Relaxed structures from a DFT study of Ga on Ru's site in Ru (P63/mmc)

They can include metastable forms and reference structures, such as a clean host or a free molecule. Learned potentials proposed many of the starting structures, and made any amorphous part.

A periodic cell (GaRu215), relaxed in r2SCAN:
216
Lattice="12.1703 -7.0265 0 0 -14.0531 0 0 0 -17.0541" pbc="T T T"
Ru 8.113 -17.176 -15.988
Ru 10.8 -17.162 -15.988
Ru 4.055 -14.833 -15.988
Ru 6.761 -14.833 -15.988
Ru 9.474 -14.846 -15.988
Ga 0 -12.492 -15.988
Ru 2.726 -12.483 -15.988
Ru 5.394 -12.493 -15.988
Ru 8.114 -12.492 -15.988
Ru 10.818 -12.492 -15.988
Ru 1.37 -10.135 -15.988
Ru 4.057 -10.149 -15.988
Ru 6.762 -10.149 -15.988
Ru 9.472 -10.136 -15.988
Ru 0 -7.81 -15.988
Ru 2.696 -7.819 -15.988
Ru 5.409 -7.807 -15.988
Ru 8.115 -7.806 -15.988
Ru 10.815 -7.83 -15.988
Ru 1.353 -5.466 -15.988
Ru 4.057 -5.465 -15.988
Ru 6.776 -5.466 -15.988
Ru 9.444 -5.457 -15.988
Ru 0 -3.124 -15.988
Ru 2.698 -3.11 -15.988
Ru 5.408 -3.123 -15.988
Ru 1.356 -0.804 -15.988
Ru 9.466 -17.957 -13.855
Ru 5.409 -15.614 -13.857
Ru 8.113 -15.614 -13.855
Ru 10.817 -15.613 -13.853
Ru 4.059 -13.272 -13.853
Ru 6.762 -13.271 -13.858
Ru 9.464 -13.272 -13.858
Ru 2.704 -10.93 -13.855
Ru 5.409 -10.93 -13.855
Ru 8.114 -10.932 -13.858
Ru 10.818 -10.931 -13.855
Ru 1.353 -8.586 -13.853
Ru 4.057 -8.588 -13.855
Ru 6.762 -8.588 -13.857
Ru 9.465 -8.59 -13.853
Ru 0 -6.246 -13.857
Ru 2.706 -6.246 -13.858
Ru 5.408 -6.245 -13.858
Ru 8.112 -6.246 -13.853
Ru 1.352 -3.904 -13.855
Ru 4.056 -3.905 -13.858
Ru 6.761 -3.903 -13.855
Ru 0 -1.561 -13.855
Ru 2.705 -1.563 -13.853
Ru 1.354 -13.274 -13.823
Ru 0 -10.928 -13.823
Ru 10.816 -6.247 -13.823
Ru 8.115 -17.177 -11.726
Ru 10.815 -17.172 -11.717
Ru 4.057 -14.834 -11.725
Ru 6.761 -14.834 -11.725
Ru 9.465 -14.832 -11.724
Ru 0 -12.492 -11.732
Ru 2.71 -12.491 -11.717
Ru 5.41 -12.492 -11.724
Ru 8.114 -12.492 -11.726
Ru 10.819 -12.492 -11.725
Ru 4.056 -10.15 -11.726
Ru 9.465 -10.151 -11.724
Ru 1.356 -10.146 -11.717
Ru 6.762 -10.149 -11.725
Ru 0 -7.807 -11.725
Ru 2.705 -7.806 -11.724
Ru 5.41 -7.807 -11.725
Ru 8.113 -7.807 -11.725
Ru 10.816 -7.812 -11.717
Ru 1.352 -5.466 -11.725
Ru 4.057 -5.465 -11.726
Ru 6.76 -5.465 -11.724
Ru 9.461 -5.464 -11.717
Ru 0 -3.122 -11.726
Ru 2.705 -3.124 -11.724
Ru 5.409 -3.122 -11.725
Ru 1.354 -0.786 -11.717
Ru 9.467 -17.957 -9.598
Ru 5.409 -15.615 -9.592
Ru 8.114 -15.615 -9.593
Ru 10.817 -15.613 -9.59
Ru 1.352 -13.272 -9.594
Ru 4.059 -13.272 -9.59
Ru 6.762 -13.273 -9.592
Ru 9.467 -13.271 -9.592
Ru 0 -10.93 -9.594
Ru 2.704 -10.931 -9.598
Ru 5.409 -10.93 -9.593
Ru 8.112 -10.93 -9.592
Ru 10.818 -10.93 -9.593
Ru 1.354 -8.587 -9.59
Ru 4.057 -8.588 -9.593
Ru 6.761 -8.588 -9.592
Ru 9.465 -8.59 -9.59
Ru 0 -6.246 -9.592
Ru 2.704 -6.245 -9.592
Ru 5.408 -6.247 -9.592
Ru 8.112 -6.245 -9.59
Ru 10.818 -6.246 -9.594
Ru 1.352 -3.903 -9.593
Ru 4.058 -3.904 -9.592
Ru 6.762 -3.904 -9.593
Ru 0 -1.56 -9.598
Ru 2.705 -1.563 -9.59
Ru 8.116 -17.177 -7.461
Ru 10.818 -17.176 -7.461
Ru 4.058 -14.834 -7.461
Ru 6.761 -14.835 -7.461
Ru 9.466 -14.834 -7.461
Ru 0 -12.492 -7.461
Ru 2.704 -12.491 -7.461
Ru 5.409 -12.492 -7.461
Ru 8.114 -12.492 -7.461
Ru 10.819 -12.491 -7.461
Ru 4.055 -10.151 -7.461
Ru 1.352 -10.15 -7.461
Ru 6.761 -10.149 -7.461
Ru 9.466 -10.15 -7.461
Ru 0 -7.806 -7.461
Ru 2.705 -7.807 -7.461
Ru 5.409 -7.808 -7.461
Ru 8.113 -7.808 -7.461
Ru 10.819 -7.807 -7.461
Ru 1.352 -5.465 -7.461
Ru 4.057 -5.465 -7.461
Ru 6.761 -5.465 -7.461
Ru 9.466 -5.465 -7.461
Ru 0 -3.121 -7.461
Ru 2.705 -3.123 -7.461
Ru 5.41 -3.122 -7.461
Ru 1.352 -0.781 -7.461
Ru 9.467 -17.957 -5.324
Ru 5.409 -15.615 -5.33
Ru 8.114 -15.615 -5.329
Ru 10.817 -15.613 -5.332
Ru 1.352 -13.272 -5.329
Ru 4.059 -13.272 -5.332
Ru 6.762 -13.273 -5.33
Ru 9.467 -13.271 -5.33
Ru 0 -10.93 -5.329
Ru 2.704 -10.931 -5.324
Ru 5.409 -10.93 -5.329
Ru 8.112 -10.93 -5.33
Ru 10.818 -10.93 -5.329
Ru 1.354 -8.587 -5.332
Ru 4.057 -8.588 -5.329
Ru 6.761 -8.588 -5.33
Ru 9.465 -8.59 -5.332
Ru 0 -6.246 -5.33
Ru 2.704 -6.245 -5.33
Ru 5.408 -6.247 -5.33
Ru 8.112 -6.245 -5.332
Ru 10.818 -6.246 -5.329
Ru 1.352 -3.903 -5.329
Ru 4.058 -3.904 -5.33
Ru 6.762 -3.904 -5.329
Ru 0 -1.56 -5.324
Ru 2.705 -1.563 -5.332
Ru 8.115 -17.177 -3.196
Ru 10.815 -17.172 -3.205
Ru 4.057 -14.834 -3.197
Ru 6.761 -14.834 -3.198
Ru 9.465 -14.832 -3.199
Ru 0 -12.492 -3.19
Ru 2.71 -12.491 -3.205
Ru 5.41 -12.492 -3.199
Ru 8.114 -12.492 -3.197
Ru 10.819 -12.492 -3.198
Ru 4.056 -10.15 -3.196
Ru 9.465 -10.151 -3.199
Ru 1.356 -10.146 -3.205
Ru 6.762 -10.149 -3.198
Ru 0 -7.807 -3.197
Ru 2.705 -7.806 -3.199
Ru 5.41 -7.807 -3.198
Ru 8.113 -7.807 -3.197
Ru 10.816 -7.812 -3.205
Ru 1.352 -5.466 -3.198
Ru 4.057 -5.465 -3.197
Ru 6.76 -5.465 -3.199
Ru 9.461 -5.464 -3.205
Ru 0 -3.122 -3.196
Ru 2.705 -3.124 -3.199
Ru 5.409 -3.122 -3.198
Ru 1.354 -0.786 -3.205
Ru 9.466 -17.957 -1.067
Ru 5.409 -15.614 -1.066
Ru 8.113 -15.614 -1.068
Ru 10.817 -15.613 -1.069
Ru 1.354 -13.274 -1.099
Ru 4.059 -13.272 -1.069
Ru 6.762 -13.271 -1.064
Ru 9.464 -13.272 -1.064
Ru 0 -10.928 -1.099
Ru 2.704 -10.93 -1.067
Ru 5.409 -10.93 -1.068
Ru 8.114 -10.932 -1.064
Ru 10.818 -10.931 -1.068
Ru 1.353 -8.586 -1.069
Ru 4.057 -8.588 -1.068
Ru 6.762 -8.588 -1.066
Ru 9.465 -8.59 -1.069
Ru 0 -6.246 -1.066
Ru 2.706 -6.246 -1.064
Ru 5.408 -6.245 -1.064
Ru 8.112 -6.246 -1.069
Ru 10.816 -6.247 -1.099
Ru 1.352 -3.904 -1.068
Ru 4.056 -3.905 -1.064
Ru 6.761 -3.903 -1.068
Ru 0 -1.561 -1.067
Ru 2.705 -1.563 -1.069
